Relaxed structures: amorphous Ge25Sb24Se28Te23

A learned potential made each cell by melting and quenching, and DFT then relaxed it at 0 K.

A cell of the glass, with its volume free (Ge25Sb24Se28Te23), relaxed in r2SCAN+rVV10:
100
Lattice="14.5582 0 0 0 14.5582 0 0 0 14.5582" pbc="T T T"
Te 5.283 8.445 0.062
Te 9.085 12.352 0.17
Se 0.414 14.188 0.312
Se 1.776 10.555 0.351
Te 11.595 6.9 0.518
Sb 11.357 3.623 0.596
Ge 8.101 0.322 0.659
Te 0.412 3.722 0.692
Sb 13.813 8.688 0.864
Ge 10.079 9.178 1.002
Sb 7.541 5.718 1.096
Se 3.705 1.372 1.234
Se 5.946 3.691 1.208
Se 11.42 1.089 1.264
Ge 3.387 9.3 1.574
Sb 12.551 12.076 1.582
Ge 1.368 1.398 1.667
Sb 0.831 12.349 2.117
Se 2.626 7.138 2.283
Sb 4.115 13.575 2.316
Te 9.469 4.322 2.715
Se 12.484 9.804 2.889
Te 6.839 13.885 2.87
Se 8.954 8.315 3.169
Ge 0.382 7.489 3.312
Ge 5.141 4.133 3.409
Se 4.46 10.415 3.379
Se 2.744 3.964 3.507
Ge 11.895 1.348 3.587
Sb 10.9 6.692 3.597
Se 12.838 3.555 3.851
Te 6.201 6.491 4.076
Ge 1.087 1.182 4.209
Te 13.554 14.028 4.418
Se 0.845 9.575 4.528
Se 9.777 1.136 4.639
Se 10.412 11.808 4.749
Se 6.054 2.463 4.931
Ge 3.149 9.228 5.002
Sb 3.011 14.039 5.029
Sb 7.884 11.318 5.053
Ge 2.544 5.145 5.565
Ge 4.16 7.044 5.666
Se 0.312 5.925 5.806
Sb 8.13 4.394 6.111
Ge 10.069 13.778 6.144
Ge 4.255 1.556 6.227
Ge 13.546 3.812 6.185
Ge 0.636 1.931 6.661
Te 10.291 6.264 6.678
Se 7.734 13.366 6.671
Se 2.709 3.323 7.188
Te 7.883 9.173 7.187
Te 3.784 10.605 7.154
Se 8.654 2.259 7.706
Se 0.233 12.034 7.71
Sb 11.997 0.294 7.801
Ge 12.328 5.071 8.042
Sb 4.987 8.169 8.017
Te 6.135 4.98 8.127
Se 5.092 0.858 8.377
Sb 0.992 9.32 8.397
Te 10.992 11.109 8.502
Sb 2.063 13.74 8.638
Ge 6.685 2.555 9.035
Se 2.63 7.021 9.154
Sb 7.407 11.156 9.192
Te 14.135 2.058 9.446
Sb 12.98 12.801 9.595
Ge 11.745 3.212 9.682
Te 13.218 8.176 9.794
Sb 10.155 1.013 9.95
Ge 7.117 6.763 10.125
Ge 14.459 5.812 10.338
Te 9.655 5.983 10.517
Ge 9.619 10.508 10.637
Sb 3.591 12.24 10.681
Te 5.652 9.59 10.797
Sb 1.417 10.396 11.036
Se 7.489 13.561 11.342
Te 1.454 14.061 11.359
Te 2.37 3.679 11.5
Ge 6.626 2.813 11.558
Sb 3.007 8.024 11.56
Te 12.52 4.465 11.949
Se 11.37 14.119 11.907
Te 5.769 5.233 11.959
Sb 10.6 8.296 11.953
Ge 9.549 12.561 12.137
Se 4.915 1.349 12.312
Sb 0.026 2.36 12.31
Se 8.657 2.407 12.757
Te 0.639 6.93 12.894
Sb 6.58 10.713 13.42
Ge 6.353 14.313 13.413
Ge 9.238 4.668 13.484
Se 8.533 8.401 13.568
Te 12.765 10.695 13.629
Sb 2.59 5.035 13.95
Se 4.72 12.58 13.897

A cell of the glass, with its volume free (Ge25Sb24Se28Te23), relaxed in r2SCAN+rVV10:
100
Lattice="14.5534 0 0 0 14.5534 0 0 0 14.5534" pbc="T T T"
Te 12.041 2.25 0.068
Se 10.558 12.888 0.346
Te 1.598 6.716 0.456
Ge 14 4.414 0.671
Ge 11.474 8.651 0.681
Ge 5.667 13.191 1.017
Sb 8.172 10.784 1.239
Sb 13.245 0.034 1.38
Se 8.042 2.726 1.351
Ge 13.48 10.944 1.667
Te 5.417 10.502 1.78
Se 13.51 8.558 1.939
Se 7.286 6.547 1.95
Sb 1.196 1.261 2.11
Ge 10.336 2.959 2.058
Se 1.078 11.922 2.164
Se 9.858 9.051 2.483
Te 11.047 5.427 2.63
Se 7.703 13.623 2.566
Sb 4.132 3.627 2.692
Ge 6.819 4.212 2.746
Te 0.278 3.691 3.154
Se 4.022 13.814 3.444
Te 3.244 7.623 3.49
Se 12.266 11.776 3.661
Ge 8.995 6.835 3.899
Sb 14.502 13.046 4.335
Ge 4.126 1.478 4.412
Te 10.731 1.803 4.375
Ge 6.234 13.695 4.419
Ge 3.918 5.421 4.672
Se 7.721 4.494 4.98
Sb 12.225 4.084 5.082
Se 12.517 7.923 5.056
Sb 4.551 9.426 5.303
Se 6.24 1.276 5.525
Se 6.766 8.038 5.486
Te 1.134 10.876 5.763
Se 2.292 1.262 5.935
Ge 12.438 10.359 5.885
Te 9.72 10.18 5.976
Se 2.034 4.865 6.074
Ge 5.965 5.852 6.071
Se 6.606 12.067 6.07
Ge 1.33 7.322 6.169
Sb 9.184 12.859 6.476
Se 12.165 13.632 6.611
Se 10.471 5.053 6.854
Te 13.436 2.048 7.048
Sb 11.58 7.321 7.362
Sb 3.39 2.95 7.695
Te 3.476 8.173 7.66
Se 3.927 12.145 7.736
Ge 1.673 11.714 8.204
Te 14.268 6.549 8.391
Sb 11.11 1.826 8.714
Ge 14.075 3.961 8.722
Ge 13.01 13.142 8.746
Sb 5.404 5.389 8.757
Se 0.748 13.77 8.879
Te 7.354 3.329 9.081
Se 9.18 12.743 9.101
Te 6.518 9.885 9.17
Ge 9.253 10.275 9.201
Te 12.652 10.546 9.258
Sb 6.496 0.032 9.549
Se 4.042 0.917 9.631
Se 1.616 3.188 9.605
Te 9.065 6.75 9.717
Sb 0.767 9.715 9.709
Ge 5.208 12.164 9.791
Se 12.14 0.106 10.362
Te 12.105 3.863 10.454
Sb 2.319 6.776 10.652
Sb 6.54 7.399 10.861
Ge 9.049 4.311 10.957
Sb 11.325 7.712 11.334
Ge 2.916 0.455 11.893
Te 3.612 4.559 11.873
Sb 9.998 10.178 11.967
Te 3.692 12.315 11.977
Ge 6.87 0.345 12.242
Te 3.919 8.52 12.31
Te 13.574 12.385 12.413
Sb 1.218 10.563 12.472
Se 9.046 1.203 12.64
Se 14.464 1.643 12.627
Sb 0.237 6.279 12.603
Ge 9.625 13.281 12.608
Se 13.7 8.632 12.702
Te 7.169 4.965 12.874
Se 7.173 12.667 13.193
Sb 7.673 9.212 13.33
Te 4.891 1.496 13.49
Sb 11.089 6.307 13.943
Ge 0.524 14.13 13.907
Sb 4.239 6.288 14.062
Ge 11.852 11.01 14.14
Sb 1.528 2.88 14.252
Ge 8.457 6.776 14.261

A cell of the glass, with its volume free (Ge25Sb24Se28Te23), relaxed in r2SCAN+rVV10:
100
Lattice="14.4814 0 0 0 14.4814 0 0 0 14.4814" pbc="T T T"
Sb 10.84 11.189 0.034
Se 10.655 7.628 0.201
Sb 9.073 2.558 0.509
Te 6.895 7.578 0.621
Ge 6.479 1.986 0.661
Te 1.939 4.968 0.883
Ge 13.942 13.406 1.15
Te 12.083 4.67 1.567
Se 5.692 4.014 1.656
Ge 3.292 0.598 1.832
Te 7.35 10.035 1.828
Se 14.403 1.297 1.889
Sb 4.41 11.153 1.974
Se 5.748 0.23 2.107
Ge 3.461 3.197 2.14
Se 14.137 8.14 2.073
Te 3.801 8.366 2.162
Sb 10.158 0.586 2.339
Ge 12.3 2.254 2.571
Sb 8.234 5.938 2.693
Te 1.565 11.611 2.786
Sb 14.418 5.643 2.921
Ge 1.566 9.096 3.264
Sb 11.386 10.651 3.283
Se 12.64 12.985 3.348
Se 9.468 7.907 3.884
Se 2.894 0.04 4.238
Se 2.854 4.053 4.321
Te 5.912 6.298 4.323
Te 9.006 11.843 4.43
Se 12.768 2.746 4.888
Te 9.141 3.687 4.928
Ge 7.152 0.454 4.959
Se 4.89 10.967 5.209
Sb 14.119 0.509 5.391
Se 12.755 6.977 5.428
Ge 3.193 2.03 5.453
Se 1.723 8.271 5.516
Ge 12.421 9.389 5.567
Ge 6.863 4.491 5.926
Sb 7.117 9.673 5.859
Sb 10.241 6.774 6.147
Ge 5.764 13.037 6.174
Se 0.878 11.958 6.401
Te 5.612 2.185 6.57
Ge 0.139 9.698 6.647
Sb 0.639 4.614 6.731
Ge 10.553 2.156 6.917
Se 8.705 0.408 7.028
Ge 9.817 12.587 7.005
Se 1.406 1.982 7.121
Se 12.531 14.329 7.282
Te 10.574 9.326 7.43
Se 4.031 13.847 7.677
Te 5.22 7.987 7.887
Te 7.33 11.694 7.891
Ge 6.411 5.557 8.134
Se 2.497 5.696 8.092
Sb 2.836 11.651 8.162
Ge 13.518 12.338 8.639
Te 13.23 4.777 8.807
Se 8.398 6.547 8.957
Te 14.43 8.951 9.143
Te 9.312 3.139 9.284
Sb 4.917 4.125 9.929
Se 1.214 12.882 9.869
Sb 13.139 1.922 10.009
Se 6.702 0.159 10.056
Ge 0.906 6.191 10.08
Sb 6.862 8.269 10.207
Sb 9.875 14.12 10.372
Te 11.054 7.012 10.634
Sb 1.531 1.629 10.737
Se 5.154 11.196 10.714
Te 9.344 11.342 10.678
Ge 1.717 10.395 10.832
Te 12.646 13.695 11.15
Sb 6.986 2.466 11.286
Ge 10.343 4.567 11.268
Te 3.146 7.963 11.675
Te 1.851 4.174 11.853
Sb 5.48 6.192 11.858
Sb 12.241 10.524 12.031
Sb 5.293 13.513 12.051
Sb 12.033 2.876 12.508
Ge 9.961 1.096 12.814
Ge 12.16 7.938 12.843
Ge 5.038 9.805 12.77
Te 8.256 5.073 12.851
Se 14.103 6.607 13.043
Ge 8.809 7.761 13.066
Se 1.263 0.759 13.166
Se 5.107 1.912 13.182
Te 0.351 10.652 13.258
Sb 8.18 10.937 13.312
Se 7.425 13.363 13.648
Ge 0.264 2.923 13.907
Se 3.715 11.498 13.944
Ge 1.343 8.119 14.051
Sb 11.424 13.984 14.446

A cell of the glass, with its volume free (Ge25Sb24Se28Te23), relaxed in r2SCAN+rVV10:
100
Lattice="14.5033 0 0 0 14.5033 0 0 0 14.5033" pbc="T T T"
Ge 4.014 3.698 0.21
Te 10.973 9.642 0.512
Sb 7.553 10.173 0.531
Ge 7.129 0.56 1.004
Te 11.135 5.601 1.019
Se 5.834 4.888 1.174
Sb 4.881 9.844 1.605
Ge 13.875 5.224 1.739
Ge 7.007 2.919 2.011
Se 7.898 7.42 1.993
Te 2.314 4.446 2.064
Ge 10.25 7.761 2.318
Te 4.997 12.578 2.342
Te 1.371 0.151 2.509
Ge 13.28 13.744 2.488
Ge 2.17 7.891 2.565
Sb 10.54 1.396 2.789
Sb 13.641 11.008 2.791
Se 8.496 14.219 2.859
Se 14.258 7.26 3.277
Se 13.234 3.377 3.432
Ge 0.96 2.592 3.464
Se 5.321 1.943 3.607
Sb 9.003 3.784 3.592
Se 1.515 10.211 3.639
Sb 6.334 8.659 3.874
Ge 4.294 4.435 4.21
Se 8.173 10.45 4.293
Sb 3.055 12.278 4.367
Se 3.134 7.083 4.813
Sb 10.852 8.311 4.976
Se 10.771 0.9 5.343
Sb 7.425 1.974 5.261
Ge 6.679 12.21 5.322
Sb 10.51 12.803 5.367
Sb 0.75 6.246 5.549
Se 8.647 7.148 5.635
Se 4.684 10.568 5.563
Te 2.292 3.087 5.669
Sb 13.25 11.85 5.709
Sb 14.043 0.065 5.769
Se 12.12 6.204 5.914
Ge 2.218 14.222 6.457
Te 6.492 4.338 6.59
Ge 9.286 4.94 6.64
Se 0.338 8.404 7.085
Se 5.272 0.209 7.237
Ge 4.252 2.393 7.894
Te 5.92 7.911 7.868
Se 1.97 12.151 7.919
Sb 11.358 2.748 8.127
Ge 8.584 8.519 8.088
Te 7.297 11.707 8.117
Ge 12.656 7.239 8.164
Ge 4.602 10.368 8.29
Sb 10.474 12.969 8.259
Te 12.889 0.289 8.391
Se 9.061 1.327 8.497
Te 12.189 10.664 8.549
Se 1.983 1.222 8.567
Te 13.846 4.803 8.551
Ge 2.371 8.563 8.554
Te 2.988 5.829 9.095
Te 9.374 6.153 9.163
Sb 6.365 14.071 9.478
Ge 2.249 13.622 9.729
Ge 7.238 4.453 9.825
Ge 5.508 6.354 9.971
Se 5.185 2.513 10.27
Te 0.844 9.314 10.627
Ge 9.573 1.283 10.843
Te 11.436 3.153 10.913
Sb 0.76 5.418 10.95
Te 8.513 9.839 10.878
Se 4.244 13.397 10.987
Se 4.939 10.17 11.142
Sb 0.462 2.44 11.154
Te 0.194 13.292 11.251
Sb 11.302 10 11.403
Se 10.573 13.618 11.397
Se 11.657 7.419 11.618
Ge 3.219 2.428 11.751
Ge 5.529 7.94 11.888
Ge 2.832 9.701 12.242
Sb 7.355 1.72 12.305
Te 7.837 4.447 12.52
Se 3.448 4.674 12.642
Sb 7.955 8.089 13.022
Te 7.087 12.481 13.307
Se 3.672 7.75 13.386
Se 0.088 2.456 13.719
Sb 9.747 13.237 13.834
Sb 0.938 14.434 13.798
Ge 12.212 7.529 13.95
Te 4.093 1.209 13.988
Se 9.266 1.301 14.226
Sb 14.135 10.604 14.226
Te 2.351 11.355 14.2
Te 0.279 7.618 14.253
Se 13.101 13.422 14.445

A cell of the glass, with its volume free (Ge25Sb24Se28Te23), relaxed in r2SCAN+rVV10:
100
Lattice="14.5072 0 0 0 14.5072 0 0 0 14.5072" pbc="T T T"
Sb 3.485 7.254 0.309
Sb 4.364 10.022 0.263
Se 13.044 1.797 0.378
Te 1.458 4.198 0.819
Se 11.748 12.481 0.802
Te 11.936 5.559 1.235
Ge 2.292 11.366 1.341
Ge 9.485 13.336 1.317
Ge 5.108 0.495 1.549
Sb 7.481 10.278 1.901
Se 2.792 1.034 2.069
Ge 7.121 1.996 2.063
Se 5.454 3.907 2.101
Sb 13.014 14.315 2.159
Te 9.258 8.111 2.443
Te 0.428 9.962 2.595
Se 10.631 0.784 2.864
Se 3.675 6.84 2.909
Se 5.639 13.067 2.86
Ge 6.71 6.007 3.215
Ge 3.377 12.42 3.312
Sb 1.131 6.214 3.35
Se 8.951 11.889 3.425
Te 9.11 4.574 3.636
Sb 10.928 9.899 3.823
Se 13.906 2.392 4.095
Se 4.17 10.301 4.163
Te 12.454 7.282 4.294
Ge 2.007 9.573 4.66
Te 6.518 1.378 4.803
Ge 0.959 4.003 4.908
Ge 1.895 13.649 4.999
Sb 10.461 0.038 5.43
Se 3.093 3.081 5.351
Se 12.866 13.633 5.437
Se 7.155 9.06 5.531
Ge 7.625 3.57 5.559
Se 5.913 5.35 5.64
Ge 10.879 5.457 5.815
Ge 11.116 2.721 5.88
Ge 0 0.914 5.981
Sb 1.908 7.338 6.017
Te 0.871 11.392 6.251
Se 6.965 12.367 6.344
Sb 9.444 10.022 6.378
Sb 13.727 8.191 6.685
Se 3.6 13.719 6.805
Ge 14.475 4.304 7.272
Sb 6.99 7.212 7.331
Te 9.816 7.426 7.62
Te 9.132 3.524 7.654
Ge 6.729 14.446 7.73
Sb 2.791 2.087 7.854
Te 12.81 2.339 7.937
Se 12.954 6.025 7.965
Se 4.317 9.901 8.063
Ge 2.793 11.817 8.07
Ge 6.212 11.335 8.292
Te 11.922 11.889 8.523
Se 9.087 14.314 8.688
Te 5.461 2.744 8.81
Te 1.784 4.47 9.089
Sb 14.055 13.663 9.257
Se 0.663 9.457 9.459
Se 5.427 13.12 9.661
Te 8.129 10.45 9.906
Sb 12.569 8.991 10.095
Se 4.181 6.689 10.249
Ge 10.017 12.548 10.356
Ge 8.626 1.383 10.539
Sb 1.552 11.964 10.482
Te 2.666 0.285 10.645
Ge 5.181 4.573 10.685
Se 7.43 5.285 10.875
Sb 0.188 7.239 11.074
Te 11.289 1.54 11.374
Sb 6.244 7.749 11.495
Sb 10.587 4.934 11.645
Ge 6.525 11.879 11.768
Te 13.388 4.553 11.925
Te 10.063 7.68 11.966
Te 4.1 9.983 11.967
Ge 5.732 1.187 12.119
Sb 13.439 14.218 12.054
Te 12.349 10.836 12.208
Se 7.877 14.217 12.243
Sb 1.051 1.723 12.396
Se 3.964 3.919 12.745
Se 7.265 2.597 13.605
Te 14.474 8.145 13.78
Se 4.542 14.03 13.841
Te 8.769 10.813 13.942
Sb 10.58 1.55 14.156
Ge 5.835 4.402 14.197
Sb 11.255 9.033 14.185
Ge 14.085 5.548 14.266
Sb 6.346 6.999 14.327
Ge 2.244 0.245 14.353
Sb 9.822 4.38 14.351
Se 0.903 12.744 14.441

A cell of the glass, with its volume free (Ge25Sb24Se28Te23), relaxed in r2SCAN+rVV10:
100
Lattice="14.5843 0 0 0 14.5843 0 0 0 14.5843" pbc="T T T"
Se 9.708 11.219 0.105
Te 11.142 0.414 0.204
Sb 8.461 5.958 0.211
Sb 10.221 3.624 0.449
Se 7.001 8.998 0.548
Ge 14.297 10.395 0.54
Te 0.2 13.431 0.517
Sb 6.165 1.563 0.63
Ge 13.951 1.564 0.584
Ge 1.358 6.18 0.643
Te 6.628 13.303 0.56
Se 10.507 7.541 0.795
Ge 2.809 13.547 0.819
Se 13.997 7.796 0.941
Te 2.089 2.673 1.39
Sb 4.655 8.134 1.573
Sb 5.068 5.299 2.291
Ge 7.159 10.108 2.633
Se 1.29 10.503 2.604
Te 7.819 4.865 2.689
Sb 8.295 12.552 2.768
Se 2.275 6.856 2.914
Ge 11.388 14.034 2.914
Se 5.607 1.83 3.143
Ge 10.502 8.121 3.099
Ge 0.313 8.27 3.131
Ge 0.218 12.741 3.323
Se 13.175 1.205 3.436
Ge 3.244 1.535 3.432
Se 4.938 9.989 3.452
Te 11.906 10.292 3.454
Te 2.928 13.452 3.5
Se 9.4 1.038 3.658
Se 11.835 6.375 4.034
Sb 11.287 2.81 4.22
Te 8.21 8.304 4.353
Te 6.946 12.963 5.195
Te 0.273 5.175 5.305
Ge 13.581 7.679 5.263
Sb 9.943 11.019 5.41
Sb 2.834 2.917 5.729
Te 4.785 5.713 5.731
Ge 8.925 0.105 6.01
Se 11.069 13.296 6
Se 8.788 4.094 6.055
Se 14.524 12.066 6.117
Se 0.95 1.081 6.233
Te 2.424 8.928 6.295
Sb 10.012 6.869 6.608
Te 4.989 1.365 6.724
Sb 11.855 1.975 7.01
Ge 6.82 4.977 7.122
Sb 5.152 8.671 7.149
Ge 13.405 4.175 7.211
Ge 1.705 11.159 7.387
Te 10.904 9.475 7.644
Se 3.467 12.692 7.716
Ge 2.541 4.766 8.015
Ge 13.125 12.221 8.221
Se 12.141 5.983 8.258
Ge 6.036 3.018 8.375
Sb 9.886 3.483 8.527
Sb 13.835 8.455 8.533
Ge 5.034 11.002 8.549
Ge 1.069 1.315 8.577
Te 7.911 6.888 8.574
Te 7.421 12.02 8.881
Se 0.303 3.644 9.112
Sb 7.97 1.405 9.266
Sb 1.839 7.08 9.351
Se 0.466 10.837 9.434
Se 13.763 14.532 9.389
Sb 4.597 7.791 9.927
Te 4.364 4.172 10.02
Sb 3.073 0.445 10.293
Ge 11.53 10.599 10.457
Se 4.316 10.266 10.715
Se 12.837 8.459 10.942
Se 11.406 2.497 11.02
Se 9.48 9.477 11.447
Sb 12.424 4.964 11.495
Se 9.506 13.454 11.473
Sb 0.689 13.837 11.505
Se 9.95 5.718 11.712
Sb 7.732 11.566 11.69
Te 7.34 2.479 11.82
Te 1.215 5.964 11.827
Sb 2.579 2.523 12.266
Ge 9.67 3.413 12.417
Te 4.681 13.342 12.36
Se 0.044 1.617 12.517
Se 12.667 11.675 12.547
Te 1.555 10.188 13.145
Sb 3.068 7.494 13.428
Ge 10.795 12.86 13.397
Ge 11.086 9.514 13.508
Te 5.031 5.132 14.038
Ge 3.627 1.092 14.346
Te 12.795 4.479 14.326
Sb 3.933 11.403 14.28
